Relaxed structures from a DFT study of AlCl2 adsorbed on Al-terminated RuAl(100)

They can include metastable forms and reference structures, such as a clean host or a free molecule. Learned potentials proposed many of the starting structures, and made any amorphous part.

A slab (Al49Cl2Ru36), relaxed in rev-vdW-DF2 with the first 48 atoms held:
87
Lattice="10.7907 0 0 -4.1503 9.9606 0 0 0 25" pbc="T T F"
Al 0 0 6
Al 4.15 0.83 6
Al 8.3 1.66 6
Al 1.66 2.49 6
Al 5.81 3.32 6
Al -0.83 4.15 6
Al 3.32 4.98 6
Al 7.471 5.81 6
Al 0.83 6.64 6
Al 4.98 7.471 6
Al -1.66 8.3 6
Al 2.49 9.131 6
Ru 2.075 0.415 7.496
Ru 6.225 1.245 7.496
Ru -0.415 2.075 7.496
Ru 3.735 2.905 7.496
Ru 7.886 3.735 7.496
Ru 1.245 4.565 7.496
Ru 5.395 5.395 7.496
Ru -1.245 6.225 7.496
Ru 2.905 7.056 7.496
Ru 7.055 7.886 7.496
Ru 0.415 8.716 7.496
Ru 4.565 9.546 7.496
Al 0 0 8.993
Al 4.15 0.83 8.993
Al 8.3 1.66 8.993
Al 1.66 2.49 8.993
Al 5.81 3.32 8.993
Al -0.83 4.15 8.993
Al 3.32 4.98 8.993
Al 7.471 5.81 8.993
Al 0.83 6.64 8.993
Al 4.98 7.471 8.993
Al -1.66 8.3 8.993
Al 2.49 9.131 8.993
Ru 2.075 0.415 10.489
Ru 6.225 1.245 10.489
Ru -0.415 2.075 10.489
Ru 3.735 2.905 10.489
Ru 7.886 3.735 10.489
Ru 1.245 4.565 10.489
Ru 5.395 5.395 10.489
Ru -1.245 6.225 10.489
Ru 2.905 7.056 10.489
Ru 7.055 7.886 10.489
Ru 0.415 8.716 10.489
Ru 4.565 9.546 10.489
Al 0.011 0 11.958
Al 4.149 0.828 11.97
Al 8.297 1.67 11.958
Al 1.661 2.499 11.971
Al 5.808 3.325 11.971
Al -0.823 4.156 11.972
Al 3.316 4.993 11.994
Al 7.47 5.809 11.972
Al 0.843 6.641 11.994
Al 4.957 7.458 11.983
Al -1.657 8.299 11.971
Al 2.488 9.104 11.981
Ru 2.07 0.417 13.53
Ru 6.231 1.241 13.519
Ru -0.417 2.073 13.509
Ru 3.737 2.905 13.528
Ru 7.889 3.732 13.532
Ru 1.253 4.579 13.545
Ru 5.384 5.406 13.53
Ru -1.243 6.228 13.534
Ru 7.048 7.888 13.523
Ru 0.427 8.709 13.527
Ru 4.567 9.547 13.469
Ru 2.887 7.026 13.638
Al 10.768 0.004 14.787
Al 4.153 0.823 14.788
Al 8.312 1.639 14.787
Al 1.653 2.503 14.786
Al 5.81 3.327 14.779
Al -0.815 4.149 14.788
Al 7.463 5.81 14.79
Al 4.996 7.51 14.847
Al -1.655 8.304 14.781
Al 2.519 9.16 14.832
Al 3.332 4.92 14.931
Al 0.777 6.633 14.935
Al 3.099 7.272 16.916
Cl 3.492 4.921 17.289
Cl 0.759 6.814 17.294

A slab (Al49Cl2Ru36), relaxed in rev-vdW-DF2 with the first 48 atoms held:
87
Lattice="10.7907 0 0 -4.1503 9.9606 0 0 0 25" pbc="T T F"
Al 0 0 6
Al 4.15 0.83 6
Al 8.3 1.66 6
Al 1.66 2.49 6
Al 5.81 3.32 6
Al -0.83 4.15 6
Al 3.32 4.98 6
Al 7.471 5.81 6
Al 0.83 6.64 6
Al 4.98 7.471 6
Al -1.66 8.3 6
Al 2.49 9.131 6
Ru 2.075 0.415 7.496
Ru 6.225 1.245 7.496
Ru -0.415 2.075 7.496
Ru 3.735 2.905 7.496
Ru 7.886 3.735 7.496
Ru 1.245 4.565 7.496
Ru 5.395 5.395 7.496
Ru -1.245 6.225 7.496
Ru 2.905 7.056 7.496
Ru 7.055 7.886 7.496
Ru 0.415 8.716 7.496
Ru 4.565 9.546 7.496
Al 0 0 8.993
Al 4.15 0.83 8.993
Al 8.3 1.66 8.993
Al 1.66 2.49 8.993
Al 5.81 3.32 8.993
Al -0.83 4.15 8.993
Al 3.32 4.98 8.993
Al 7.471 5.81 8.993
Al 0.83 6.64 8.993
Al 4.98 7.471 8.993
Al -1.66 8.3 8.993
Al 2.49 9.131 8.993
Ru 2.075 0.415 10.489
Ru 6.225 1.245 10.489
Ru -0.415 2.075 10.489
Ru 3.735 2.905 10.489
Ru 7.886 3.735 10.489
Ru 1.245 4.565 10.489
Ru 5.395 5.395 10.489
Ru -1.245 6.225 10.489
Ru 2.905 7.056 10.489
Ru 7.055 7.886 10.489
Ru 0.415 8.716 10.489
Ru 4.565 9.546 10.489
Al 4.173 0.83 11.991
Al 8.278 1.658 11.991
Al 1.678 2.495 11.95
Al 5.819 3.299 11.988
Al -0.834 4.151 11.956
Al 3.32 4.974 11.955
Al 7.47 5.811 11.956
Al 0.832 6.641 11.958
Al 4.978 7.481 11.955
Al -1.655 8.3 11.958
Al 2.481 9.151 11.995
Al 6.621 9.954 11.952
Ru 2.043 0.409 13.494
Ru -0.384 2.081 13.494
Ru 3.763 2.897 13.515
Ru 7.874 3.728 13.523
Ru 1.246 4.558 13.52
Ru 5.393 5.418 13.501
Ru -1.245 6.225 13.503
Ru 2.907 7.038 13.515
Ru 7.055 7.891 13.523
Ru 0.432 8.724 13.53
Ru 4.531 9.554 13.52
Ru 6.225 1.242 14.09
Al 3.961 0.786 14.844
Al 8.489 1.701 14.845
Al 1.687 2.501 14.777
Al -0.836 4.16 14.774
Al 3.314 4.969 14.775
Al 7.482 5.817 14.776
Al 0.817 6.631 14.774
Al 4.989 7.484 14.775
Al -1.65 8.291 14.774
Al 6.61 9.949 14.776
Al 5.778 3.514 14.878
Al 2.523 8.932 14.929
Al 6.225 1.242 16.473
Cl 2.45 9.325 17.581
Cl 5.893 2.906 17.822

A slab (Al49Cl2Ru36), relaxed in rev-vdW-DF2 with the first 48 atoms held:
87
Lattice="10.7907 0 0 -4.1503 9.9606 0 0 0 25" pbc="T T F"
Al 0 0 6
Al 4.15 0.83 6
Al 8.3 1.66 6
Al 1.66 2.49 6
Al 5.81 3.32 6
Al -0.83 4.15 6
Al 3.32 4.98 6
Al 7.471 5.81 6
Al 0.83 6.64 6
Al 4.98 7.471 6
Al -1.66 8.3 6
Al 2.49 9.131 6
Ru 2.075 0.415 7.496
Ru 6.225 1.245 7.496
Ru -0.415 2.075 7.496
Ru 3.735 2.905 7.496
Ru 7.886 3.735 7.496
Ru 1.245 4.565 7.496
Ru 5.395 5.395 7.496
Ru -1.245 6.225 7.496
Ru 2.905 7.056 7.496
Ru 7.055 7.886 7.496
Ru 0.415 8.716 7.496
Ru 4.565 9.546 7.496
Al 0 0 8.993
Al 4.15 0.83 8.993
Al 8.3 1.66 8.993
Al 1.66 2.49 8.993
Al 5.81 3.32 8.993
Al -0.83 4.15 8.993
Al 3.32 4.98 8.993
Al 7.471 5.81 8.993
Al 0.83 6.64 8.993
Al 4.98 7.471 8.993
Al -1.66 8.3 8.993
Al 2.49 9.131 8.993
Ru 2.075 0.415 10.489
Ru 6.225 1.245 10.489
Ru -0.415 2.075 10.489
Ru 3.735 2.905 10.489
Ru 7.886 3.735 10.489
Ru 1.245 4.565 10.489
Ru 5.395 5.395 10.489
Ru -1.245 6.225 10.489
Ru 2.905 7.056 10.489
Ru 7.055 7.886 10.489
Ru 0.415 8.716 10.489
Ru 4.565 9.546 10.489
Al 0.018 0.006 11.951
Al 4.158 0.81 11.991
Al 8.296 1.661 11.957
Al 1.66 2.482 11.955
Al 5.809 3.321 11.957
Al -0.829 4.15 11.958
Al 3.318 4.989 11.955
Al 7.475 5.809 11.957
Al 0.821 6.66 11.993
Al 4.961 7.464 11.951
Al -1.637 8.301 11.992
Al 2.467 9.129 11.992
Ru 2.105 0.406 13.517
Ru 6.211 1.236 13.524
Ru -0.415 2.067 13.523
Ru 3.732 2.925 13.506
Ru 7.884 3.735 13.504
Ru 1.246 4.545 13.511
Ru 5.394 5.402 13.523
Ru -1.231 6.233 13.527
Ru 2.871 7.063 13.518
Ru 7.022 7.879 13.493
Ru 4.596 9.551 13.494
Ru 0.415 8.714 14.089
Al 0.027 0.01 14.777
Al 8.292 1.669 14.774
Al 1.652 2.477 14.777
Al 5.821 3.326 14.776
Al -0.844 4.14 14.775
Al 3.327 4.992 14.775
Al 7.478 5.801 14.775
Al 4.95 7.459 14.776
Al -1.85 8.257 14.846
Al 2.679 9.172 14.846
Al 4.116 1.023 14.893
Al 0.862 6.441 14.915
Al 0.413 8.708 16.471
Cl 0.783 6.873 17.629
Cl 4.208 0.476 17.747

A slab (Al49Cl2Ru36), relaxed in rev-vdW-DF2 with the first 48 atoms held:
87
Lattice="10.7907 0 0 -4.1503 9.9606 0 0 0 25" pbc="T T F"
Al 0 0 6
Al 4.15 0.83 6
Al 8.3 1.66 6
Al 1.66 2.49 6
Al 5.81 3.32 6
Al -0.83 4.15 6
Al 3.32 4.98 6
Al 7.471 5.81 6
Al 0.83 6.64 6
Al 4.98 7.471 6
Al -1.66 8.3 6
Al 2.49 9.131 6
Ru 2.075 0.415 7.496
Ru 6.225 1.245 7.496
Ru -0.415 2.075 7.496
Ru 3.735 2.905 7.496
Ru 7.886 3.735 7.496
Ru 1.245 4.565 7.496
Ru 5.395 5.395 7.496
Ru -1.245 6.225 7.496
Ru 2.905 7.056 7.496
Ru 7.055 7.886 7.496
Ru 0.415 8.716 7.496
Ru 4.565 9.546 7.496
Al 0 0 8.993
Al 4.15 0.83 8.993
Al 8.3 1.66 8.993
Al 1.66 2.49 8.993
Al 5.81 3.32 8.993
Al -0.83 4.15 8.993
Al 3.32 4.98 8.993
Al 7.471 5.81 8.993
Al 0.83 6.64 8.993
Al 4.98 7.471 8.993
Al -1.66 8.3 8.993
Al 2.49 9.131 8.993
Ru 2.075 0.415 10.489
Ru 6.225 1.245 10.489
Ru -0.415 2.075 10.489
Ru 3.735 2.905 10.489
Ru 7.886 3.735 10.489
Ru 1.245 4.565 10.489
Ru 5.395 5.395 10.489
Ru -1.245 6.225 10.489
Ru 2.905 7.056 10.489
Ru 7.055 7.886 10.489
Ru 0.415 8.716 10.489
Ru 4.565 9.546 10.489
Al 3.318 4.999 11.95
Al 0.01 0.002 11.955
Al 4.157 0.808 11.991
Al 8.302 1.66 11.956
Al 1.661 2.47 11.951
Al 5.813 3.317 11.956
Al -0.833 4.155 11.957
Al 7.47 5.812 11.958
Al 0.821 6.662 11.991
Al 4.974 7.468 11.955
Al -1.638 8.3 11.995
Al 2.468 9.131 11.989
Ru 2.095 0.387 13.519
Ru 6.223 1.231 13.523
Ru -0.409 2.077 13.523
Ru 3.729 2.936 13.493
Ru 7.885 3.735 13.503
Ru 1.252 4.534 13.493
Ru 5.388 5.394 13.521
Ru -1.244 6.244 13.528
Ru 2.886 7.079 13.515
Ru 7.038 7.88 13.514
Ru 4.586 9.552 13.502
Ru 0.413 8.715 14.085
Al 0.009 0.013 14.775
Al 4.116 1.02 14.844
Al 8.302 1.673 14.775
Al 1.662 2.458 14.776
Al 5.822 3.318 14.774
Al -0.842 4.156 14.774
Al 3.319 5.01 14.777
Al 7.467 5.795 14.775
Al 0.863 6.449 14.845
Al 4.971 7.46 14.775
Al -1.856 8.255 14.922
Al 2.682 9.175 14.882
Al 0.414 8.714 16.467
Cl -1.444 8.343 17.597
Cl 2.116 9.056 17.774
